Relaxed structures from a DFT study of gaseous Mo(CO)2(PF3); name: dicarbonyl(trifluorophosphine)molybdenum

They can include metastable forms and fragments. An ion may have rearranged or come apart. Learned potentials proposed many of the starting structures.

The neutral form of Mo(CO)2(PF3) (2 C, 3 F, 1 Mo, 2 O and 1 P atoms, singlet), relaxed in ωB97X-D3(BJ):
9
pbc="F F F"
Mo 1.366 -0.722 0.207
C 0.742 0.341 1.66
O 0.331 0.973 2.533
C -0.198 -1.78 0.459
O -1.159 -2.396 0.626
F -0.353 0.088 -2.48
P 0.081 0.551 -1.035
F -1.35 0.94 -0.527
F 0.539 2.006 -1.442

The cation of Mo(CO)2(PF3) (2 C, 3 F, 1 Mo, 2 O and 1 P atoms, charge +1, doublet), relaxed in ωB97X-D3(BJ):
9
pbc="F F F"
Mo 1.387 -0.773 0.258
C 0.825 0.509 1.663
O 0.483 1.243 2.453
C -0.26 -1.871 0.375
O -1.212 -2.478 0.441
F -0.304 0.066 -2.441
P 0.018 0.537 -1.006
F -1.401 0.779 -0.456
F 0.464 1.989 -1.287

The anion of Mo(CO)2(PF3) (2 C, 3 F, 1 Mo, 2 O and 1 P atoms, charge -1, doublet), relaxed in ωB97X-D3(BJ):
9
pbc="F F F"
Mo 1.45 -0.53 0.409
C 0.523 0.559 1.66
O -0.05 1.21 2.439
C -0.013 -1.726 0.602
O -0.911 -2.457 0.744
F -0.108 -0.138 -2.512
P 0.134 0.449 -1.039
F -1.412 0.685 -0.748
F 0.386 1.947 -1.556
